Relaxed structures: Cmce BaB2Se6(001) on Fm-3m Na2Se(110)

3 cells of BaB2Se6(001) on 4 of Na2Se(110), with [1-10] along [001]; the film is strained by +1.1% and −2.5% in the plane and +0.6% along its normal. The learned potential PET-MAD placed the film on the substrate, for up to three pairs of terminations. DFT then relaxed up to 6 Å on each side of the interface, with the rest of the substrate held and the rest of the film rigid, and the same atoms of each slab alone.

The interface (24 B, 12 Ba, 64 Na and 104 Se atoms), relaxed in r2SCAN+rVV10:
204
Lattice="0 6.7356 0 -19.0511 0 0 0 0 51.2" pbc="T T F"
Na -19.047 1.824 6.897
Na -14.284 1.824 6.897
Na -9.521 1.824 6.897
Na -4.758 1.824 6.897
Se -16.665 3.365 6.904
Se -11.902 3.365 6.904
Se -7.139 3.365 6.904
Se -2.377 3.365 6.904
Na -19.046 4.904 6.904
Na -14.284 4.904 6.904
Na -9.521 4.904 6.904
Na -4.758 4.904 6.904
Se -14.289 0.001 9.144
Se -9.527 0.001 9.144
Se -4.764 0.001 9.144
Se -0.001 0.001 9.144
Na -16.67 1.697 9.232
Na -11.907 1.697 9.232
Na -7.144 1.697 9.232
Na -2.382 1.697 9.232
Na -16.672 5.037 9.229
Na -11.909 5.037 9.229
Na -7.146 5.037 9.229
Na -2.384 5.037 9.229
Na -14.288 1.684 11.594
Na -9.525 1.684 11.594
Na -4.763 1.684 11.594
Na 0 1.684 11.594
Se -16.67 3.368 11.594
Se -11.907 3.368 11.594
Se -7.144 3.368 11.594
Se -2.381 3.368 11.594
Na -14.288 5.052 11.594
Na -9.525 5.052 11.594
Na -4.763 5.052 11.594
Na 0 5.052 11.594
Se -14.288 0 13.976
Se -9.525 0 13.976
Se -4.763 0 13.976
Se 0 0 13.976
Na -16.67 1.684 13.976
Na -11.907 1.684 13.976
Na -7.144 1.684 13.976
Na -2.381 1.684 13.976
Na -16.67 5.052 13.976
Na -11.907 5.052 13.976
Na -7.144 5.052 13.976
Na -2.381 5.052 13.976
Na -14.288 1.684 16.357
Na -9.525 1.684 16.357
Na -4.763 1.684 16.357
Na 0 1.684 16.357
Se -16.67 3.368 16.357
Se -11.907 3.368 16.357
Se -7.144 3.368 16.357
Se -2.381 3.368 16.357
Na -14.288 5.052 16.357
Na -9.525 5.052 16.357
Na -4.763 5.052 16.357
Na 0 5.052 16.357
Se -14.288 0 18.738
Se -9.525 0 18.738
Se -4.763 0 18.738
Se 0 0 18.738
Na -16.67 1.684 18.738
Na -11.907 1.684 18.738
Na -7.144 1.684 18.738
Na -2.381 1.684 18.738
Na -16.67 5.052 18.738
Na -11.907 5.052 18.738
Na -7.144 5.052 18.738
Na -2.381 5.052 18.738
Na -9.54 1.794 21.024
Na -4.775 4.988 21.034
Na -4.792 1.683 21.054
Se -7.172 3.394 21.144
Na -0.015 4.985 21.129
Na -9.528 5.102 21.088
Na -0.02 1.605 21.157
Na -14.247 1.704 21.158
Se -16.653 3.329 21.178
Se -2.396 3.313 21.177
Se -11.905 3.449 21.179
Na -14.281 5.105 21.201
Se -9.491 0.177 23.331
Se -4.87 6.66 23.255
Na -16.719 1.429 23.406
Na -2.431 1.449 23.425
Na -7.089 1.624 23.419
Na -11.86 1.755 23.483
Na -7.222 5.152 23.48
Se -0.042 6.566 23.49
Se -14.17 0.071 23.606
Na -16.677 4.955 23.582
Na -2.499 5.029 23.553
Na -11.776 5.234 23.567
Se -9.618 4.452 25.858
Se -10.132 1.096 26.028
Se -16.053 2.751 25.955
Se -6.416 6.646 26.091
Se -3.077 0.408 26.154
Se -4.011 3.429 26.333
Se -12.746 3.99 26.3
Se -0.176 2.355 26.452
Se -16.576 5.853 26.491
Ba -13.493 0.602 26.98
B -9.588 6.128 27.065
B -4.717 6.581 27.244
B -17.442 2.245 27.404
B -10.966 3.93 27.351
B -15.915 4.19 27.448
B -3.23 1.931 27.495
Ba -0.692 5.58 27.671
Ba -7.318 2.917 27.751
Se -7.82 6.326 28.066
Se -4.362 4.846 28.211
Se -10.624 2.17 28.257
Se -14.085 4.116 28.278
Se -16.898 0.548 28.373
Se -1.481 2.326 28.445
Se -10.886 5.566 28.59
Se -4.64 1.224 28.836
Se -17.248 3.64 28.945
Se -14.236 1.339 31.068
Se -7.886 3.584 31.068
Se -1.536 5.83 31.068
Se -7.428 0.444 31.557
Se -11.11 1.966 31.555
Se -1.078 2.689 31.557
Se -4.759 4.211 31.555
Se -13.779 4.934 31.557
Se -17.46 6.456 31.555
Ba -4.087 0.906 32.531
B -12.889 1.933 32.527
B -7.988 2.127 32.533
Ba -16.788 3.152 32.531
B -6.539 4.178 32.527
B -1.637 4.373 32.533
Ba -10.438 5.397 32.531
B -0.188 6.423 32.527
B -14.338 6.618 32.533
Se -0.746 1.375 33.502
Se -9.765 2.087 33.508
Se -13.447 3.62 33.502
Se -3.415 4.332 33.508
Se -7.096 5.865 33.502
Se -16.116 6.577 33.508
Se -12.992 0.477 33.996
Se -6.642 2.722 33.996
Se -0.292 4.967 33.996
Se -3.465 0.472 36.246
Se -16.165 2.717 36.246
Se -9.815 4.962 36.246
Se -10.268 1.371 36.743
Se -0.239 2.089 36.737
Se -3.918 3.616 36.743
Se -12.94 4.334 36.737
Se -16.619 5.861 36.743
Se -6.589 6.579 36.737
Ba -13.615 0.907 37.715
B -3.362 1.928 37.717
B -17.511 2.124 37.708
Ba -7.265 3.152 37.715
B -16.062 4.173 37.717
B -11.161 4.369 37.708
Ba -0.914 5.398 37.715
B -9.712 6.419 37.717
B -4.81 6.615 37.708
Se -16.954 0.442 38.691
Se -1.583 1.956 38.692
Se -10.604 2.687 38.691
Se -14.283 4.202 38.692
Se -4.253 4.933 38.691
Se -7.933 6.447 38.692
Se -4.709 1.336 39.176
Se -17.41 3.581 39.176
Se -11.06 5.826 39.176
Se -14.075 1.221 41.385
Se -7.724 3.466 41.385
Se -1.374 5.711 41.385
Se -7.465 0.297 41.97
Se -11.005 2.031 41.968
Se -1.115 2.542 41.97
Se -4.655 4.276 41.968
Se -13.815 4.788 41.97
Se -17.356 6.521 41.968
Ba -4.022 0.848 42.6
Ba -16.723 3.093 42.6
Ba -10.373 5.338 42.6
B -12.793 1.845 42.907
B -7.88 2.047 42.903
B -6.443 4.09 42.907
B -1.53 4.293 42.903
B -0.092 6.335 42.907
B -14.23 6.538 42.903
Se -0.809 1.205 43.914
Se -9.635 2.184 43.908
Se -13.509 3.45 43.914
Se -3.284 4.429 43.908
Se -7.159 5.695 43.914
Se -15.985 6.675 43.908
Se -12.813 0.33 44.296
Se -6.462 2.575 44.296
Se -0.112 4.821 44.296

The strained slab of Cmce BaB2Se6(001) alone (24 B, 12 Ba and 72 Se atoms), relaxed in r2SCAN+rVV10:
108
Lattice="0 6.7356 0 -19.0511 0 0 0 0 32" pbc="T T F"
Se -3.315 0.327 6.848
Se -16.016 2.572 6.848
Se -9.665 4.816 6.848
Se -10.344 1.216 7.218
Se -0.147 2.166 7.219
Se -3.993 3.462 7.218
Se -12.848 4.41 7.219
Se -16.693 5.708 7.219
Se -6.498 6.656 7.218
B -3.304 1.844 8.234
B -17.442 2.056 8.234
B -16.004 4.089 8.234
B -11.091 4.3 8.234
B -9.654 6.333 8.233
B -4.741 6.546 8.233
Ba -13.581 0.849 8.509
Ba -7.23 3.095 8.509
Ba -0.88 5.341 8.509
Se -17.012 0.304 9.165
Se -1.509 2.023 9.165
Se -10.662 2.549 9.165
Se -14.21 4.268 9.165
Se -4.311 4.795 9.165
Se -7.859 6.513 9.165
Se -4.615 1.246 9.745
Se -17.316 3.492 9.745
Se -10.965 5.736 9.745
Se -14.257 1.33 11.944
Se -7.907 3.575 11.944
Se -1.557 5.821 11.944
Se -7.449 0.435 12.433
Se -11.13 1.957 12.431
Se -1.099 2.68 12.433
Se -4.78 4.202 12.431
Se -13.8 4.925 12.433
Se -17.481 6.447 12.431
Ba -4.108 0.897 13.407
B -12.91 1.924 13.403
B -8.009 2.118 13.41
Ba -16.809 3.143 13.407
B -6.559 4.169 13.403
B -1.658 4.364 13.41
Ba -10.458 5.388 13.407
B -0.209 6.414 13.403
B -14.359 6.609 13.41
Se -0.767 1.366 14.379
Se -9.786 2.078 14.384
Se -13.467 3.611 14.379
Se -3.436 4.323 14.384
Se -7.117 5.856 14.379
Se -16.137 6.568 14.384
Se -13.013 0.468 14.872
Se -6.663 2.713 14.872
Se -0.313 4.958 14.872
Se -3.485 0.463 17.122
Se -16.186 2.708 17.122
Se -9.836 4.953 17.122
Se -10.289 1.362 17.619
Se -0.26 2.079 17.613
Se -3.939 3.607 17.619
Se -12.96 4.325 17.613
Se -16.64 5.852 17.619
Se -6.61 6.57 17.613
Ba -13.636 0.898 18.592
B -3.383 1.919 18.593
B -17.532 2.115 18.585
Ba -7.286 3.143 18.592
B -16.083 4.164 18.593
B -11.181 4.36 18.585
Ba -0.935 5.389 18.592
B -9.733 6.41 18.593
B -4.831 6.606 18.585
Se -16.975 0.433 19.567
Se -1.603 1.947 19.568
Se -10.625 2.678 19.567
Se -14.304 4.192 19.568
Se -4.274 4.923 19.567
Se -7.954 6.438 19.568
Se -4.73 1.327 20.052
Se -17.431 3.572 20.052
Se -11.081 5.817 20.052
Se -14.095 1.212 22.261
Se -7.745 3.457 22.261
Se -1.395 5.702 22.261
Se -7.486 0.288 22.846
Se -11.026 2.022 22.844
Se -1.135 2.533 22.846
Se -4.676 4.267 22.844
Se -13.836 4.779 22.846
Se -17.376 6.512 22.844
Ba -4.043 0.839 23.477
Ba -16.744 3.084 23.477
Ba -10.394 5.329 23.477
B -12.814 1.835 23.783
B -7.901 2.038 23.78
B -6.463 4.081 23.783
B -1.55 4.284 23.78
B -0.113 6.326 23.783
B -14.251 6.529 23.78
Se -0.829 1.196 24.79
Se -9.656 2.175 24.784
Se -13.53 3.441 24.79
Se -3.305 4.42 24.784
Se -7.18 5.686 24.79
Se -16.006 6.665 24.784
Se -12.834 0.321 25.173
Se -6.483 2.566 25.173
Se -0.133 4.811 25.173
